Relaxed structures: C2/m Al2O3(100) on P-4m2 InGaAs2(001) [zincblende (100)]

2 cells of Al2O3(100) on 2 of InGaAs2(001), with [010] along [110]; the film is strained by +4.1% and +0.6% in the plane and −2.5% along its normal. The learned potential PET-MAD placed the film on the substrate, for up to three pairs of terminations. DFT then relaxed up to 6 Å on each side of the interface, with the rest of the substrate held and the rest of the film rigid, and the same atoms of each slab alone.

The interface (32 Al, 16 As, 8 Ga, 8 In and 48 O atoms), relaxed in r2SCAN+rVV10:
112
Lattice="4.1287 4.1287 0 -4.1287 4.1287 0 0 0 57.6" pbc="T T F"
As -2.066 3.893 6.709
As 2.061 4.356 6.707
Ga -2.064 6.188 6.676
In -0.003 4.122 8.399
In -0.003 8.253 8.396
As -0.003 2.058 10.017
As 0.005 6.189 10.017
Ga -2.064 2.064 11.37
Ga 2.064 2.064 11.37
As -2.064 4.129 12.733
As 2.064 4.129 12.733
In 0 0 14.335
In 0 4.129 14.335
As 0 2.064 15.937
As 0 6.193 15.937
Ga -2.064 2.064 17.299
Ga 2.064 2.064 17.299
As -2.064 4.129 18.662
As 2.064 4.129 18.662
In 0 0 20.264
In 0 4.129 20.264
As 0 2.064 21.866
As 0 6.193 21.866
Ga -2.064 2.064 23.228
Ga 2.064 2.064 23.228
As -2.054 4.124 24.586
As 2.065 4.13 24.58
In 0.011 4.154 26.191
In 0.002 8.211 26.173
As 0.162 2.043 27.814
As -0.282 6.192 27.853
Ga 2.003 6.194 28.289
O 2.186 6.036 30.361
O 0.252 3.922 30.52
Al 0.133 2.002 30.611
O 2.019 2.134 30.602
O 3.994 4.23 30.555
Al 2.129 4.001 30.769
Al -0.93 5.073 31.256
Al 1.045 7.193 31.264
O -1.982 4.032 32.232
O 0.091 6.111 32.261
O 0.013 2.033 32.483
O 2.093 4.116 32.554
Al -0.96 0.985 33.491
Al 1.078 3.023 33.466
Al -2.062 4.123 34.1
Al -0.004 6.194 34.109
O -3.945 3.952 34.193
O -1.892 6.01 34.182
O -2.12 2.125 34.292
O -0.064 4.179 34.283
O -1.95 4.015 36.02
O 0.114 6.08 36.02
O -0.11 2.166 36.125
O 1.955 4.23 36.125
Al 0.063 4.056 36.184
Al 2.128 6.12 36.184
Al -3.093 5.146 36.867
Al -1.028 7.211 36.867
O -2.019 6.138 37.838
O 0.045 8.202 37.838
O -0.015 4.14 38.025
O 2.05 6.204 38.025
Al -1.007 3.068 38.996
Al 1.058 5.132 38.996
O 0.138 1.919 39.738
Al 2.029 2.091 39.679
O 2.203 3.983 39.738
Al 4.093 4.155 39.679
O -2.147 4.201 39.843
O -0.082 6.266 39.843
O -4.032 4.032 41.577
O -1.967 6.096 41.577
Al -2.018 4.073 41.742
O -0.126 4.247 41.683
Al 0.047 6.137 41.742
O 1.938 6.311 41.683
Al 1.019 3.099 42.425
Al 3.084 5.163 42.425
O 0.029 2.026 43.396
O 2.093 4.09 43.396
O -2.096 4.157 43.582
O -0.032 6.221 43.582
Al -1.023 5.149 44.554
Al 1.041 7.213 44.554
Al -0.052 2.107 45.237
Al 2.012 4.172 45.237
O 0.122 4 45.296
O 2.186 6.064 45.296
O 1.965 2.154 45.401
O 4.03 4.218 45.401
O 0.071 1.982 47.129
O 2.135 4.047 47.129
O -2.233 4.286 47.209
O -0.169 6.35 47.209
Al -2.051 6.167 47.321
Al 0.014 8.232 47.321
Al -1.082 3.136 47.916
Al 0.982 5.2 47.916
O -0.023 4.141 48.873
O 2.041 6.206 48.873
O 2.009 2.109 49.187
O 4.073 4.174 49.187
Al 0.985 1.069 50.186
Al 3.049 3.134 50.186
Al -0.041 4.159 50.684
Al 2.023 6.224 50.684
O -0.193 2.247 50.943
O -1.961 4.015 50.921
O 1.871 4.311 50.943
O 0.104 6.079 50.921

The strained slab of C2/m Al2O3(100) alone (32 Al and 48 O atoms), relaxed in r2SCAN+rVV10:
80
Lattice="4.1287 4.1287 0 -4.1287 4.1287 0 0 0 33.6" pbc="T T F"
O 1.972 2.146 6.591
O 0.2 3.917 6.571
O 4.036 4.21 6.591
O 2.265 5.981 6.571
Al 0.051 2.002 6.825
Al 2.115 4.066 6.825
Al -0.975 5.092 7.324
Al 1.089 7.157 7.324
O -1.998 4.051 8.324
O 0.066 6.115 8.324
O 0.036 2.017 8.634
O 2.1 4.082 8.634
Al 1.095 3.023 9.593
Al 3.159 5.087 9.594
Al -2.066 4.119 10.191
Al -0.001 6.183 10.191
O -1.883 6.001 10.293
O 0.181 8.065 10.293
O -0.061 4.177 10.375
O 2.003 6.241 10.375
O -1.951 4.008 12.109
O 0.113 6.072 12.109
O -0.11 2.158 12.214
O 1.954 4.223 12.214
Al 0.063 4.049 12.273
Al 2.127 6.113 12.273
Al -3.093 5.139 12.956
Al -1.029 7.203 12.956
O -2.019 6.13 13.927
O 0.045 8.194 13.927
O -0.015 4.133 14.114
O 2.049 6.197 14.114
Al -1.007 3.061 15.085
Al 1.057 5.125 15.085
O 0.138 1.911 15.827
Al 2.028 2.083 15.768
O 2.203 3.976 15.827
Al 4.093 4.148 15.768
O -2.147 4.194 15.932
O -0.083 6.258 15.932
O -1.968 6.089 17.666
O 0.097 8.153 17.666
Al -2.018 4.066 17.83
O -0.127 4.239 17.772
Al 0.046 6.13 17.83
O 1.938 6.304 17.772
Al 1.019 3.091 18.514
Al 3.083 5.156 18.514
O 0.028 2.018 19.485
O 2.093 4.083 19.485
O -2.096 4.149 19.671
O -0.032 6.214 19.671
Al -1.024 5.142 20.643
Al 1.04 7.206 20.643
Al -0.052 2.1 21.326
Al 2.012 4.164 21.326
O 0.121 3.992 21.385
O 2.186 6.057 21.385
O 1.965 2.146 21.49
O 4.029 4.211 21.49
O 0.071 1.975 23.218
O 2.135 4.039 23.218
O -2.233 4.278 23.298
O -0.169 6.343 23.298
Al -2.051 6.16 23.41
Al 0.013 8.224 23.41
Al -1.083 3.129 24.005
Al 0.982 5.193 24.005
O -0.024 4.134 24.962
O 2.041 6.198 24.962
O 2.008 2.102 25.276
O 4.073 4.166 25.276
Al 0.984 1.062 26.275
Al 3.049 3.126 26.275
Al -0.042 4.152 26.773
Al 2.023 6.216 26.773
O -0.193 2.24 27.032
O -1.961 4.007 27.01
O 1.871 4.304 27.032
O 0.103 6.072 27.01

The interface (32 Al, 16 As, 8 Ga, 8 In and 48 O atoms), relaxed in r2SCAN+rVV10:
112
Lattice="4.1287 4.1287 0 -4.1287 4.1287 0 0 0 57.6" pbc="T T F"
In 0 0.005 6.65
As 0.001 2.473 6.9
As 0.002 5.793 6.902
Ga -2.065 2.064 8.351
Ga 2.063 2.063 8.351
As -2.076 4.127 9.749
As 2.077 4.128 9.747
In 0 0 11.346
In 0 4.129 11.346
As 0 2.064 12.947
As 0 6.193 12.947
Ga -2.064 2.064 14.31
Ga 2.064 2.064 14.31
As -2.064 4.129 15.673
As 2.064 4.129 15.673
In 0 0 17.274
In 0 4.129 17.274
As 0 2.064 18.876
As 0 6.193 18.876
Ga -2.064 2.064 20.239
Ga 2.064 2.064 20.239
As -2.064 4.129 21.602
As 2.064 4.129 21.602
In 0 0 23.204
In 0 4.129 23.204
As -0.005 2.078 24.795
As 0.002 6.175 24.8
Ga -2.062 2.073 26.185
Ga -2.071 6.166 26.171
As -2.487 4.126 27.603
As 2.412 4.105 27.626
In -0.044 4.139 28.069
O 0.221 3.89 30.42
O -1.752 1.803 30.51
O 2.026 2.098 30.543
Al 2.253 4.01 30.636
O -4.11 4.146 30.591
Al 0.141 1.896 30.768
Al -2.931 2.958 31.259
Al -0.929 5.059 31.279
O 0.157 6.046 32.247
O -1.907 3.989 32.268
O 2.159 4.035 32.5
O 0.108 1.984 32.56
Al 1.18 2.987 33.499
Al 3.222 5.028 33.481
Al -1.993 4.069 34.119
Al 0.079 6.129 34.112
O -3.88 3.886 34.2
O -1.805 5.956 34.205
O -2.05 2.055 34.294
O 0.02 4.128 34.3
O -1.874 3.954 36.03
O 0.19 6.019 36.03
O -0.033 2.105 36.136
O 2.031 4.169 36.136
Al -1.924 1.931 36.194
Al 0.14 3.995 36.194
Al -3.016 5.085 36.878
Al -0.952 7.15 36.878
O -4.007 4.012 37.848
O -1.942 6.077 37.848
O -2.003 2.015 38.035
O 0.062 4.079 38.035
Al -0.93 3.007 39.007
Al 1.134 5.071 39.007
O 0.215 1.858 39.748
O 2.279 3.922 39.748
Al -4.088 4.094 39.689
Al -2.023 6.158 39.689
O -2.07 4.14 39.853
O -0.006 6.205 39.853
O -3.955 3.971 41.588
O -1.891 6.035 41.588
O -2.114 2.121 41.693
O -0.05 4.186 41.693
Al -1.941 4.012 41.752
Al 0.123 6.076 41.752
Al -0.969 0.974 42.435
Al 1.096 3.038 42.435
O 0.105 1.965 43.406
O 2.17 4.029 43.406
O -2.019 4.096 43.593
O 0.045 6.16 43.593
Al -3.011 3.024 44.564
Al -0.947 5.088 44.564
Al 0.024 2.046 45.247
Al 2.089 4.111 45.247
O -1.866 1.874 45.306
O 0.198 3.939 45.306
O -0.022 0.028 45.411
O 2.042 2.093 45.411
O 0.148 1.921 47.14
O 2.212 3.986 47.14
O -2.156 4.225 47.22
O -0.092 6.289 47.22
Al -4.038 4.042 47.331
Al -1.974 6.106 47.331
Al -1.006 3.075 47.926
Al 1.058 5.139 47.926
O -2.011 2.016 48.884
O 0.053 4.08 48.884
O -4.108 4.113 49.197
O -2.043 6.177 49.197
Al -3.067 5.137 50.197
Al -1.003 7.201 50.197
Al -2.029 2.034 50.695
Al 0.035 4.098 50.695
O -1.884 3.954 50.931
O 0.18 6.018 50.931
O -0.117 2.186 50.954
O 1.948 4.25 50.954
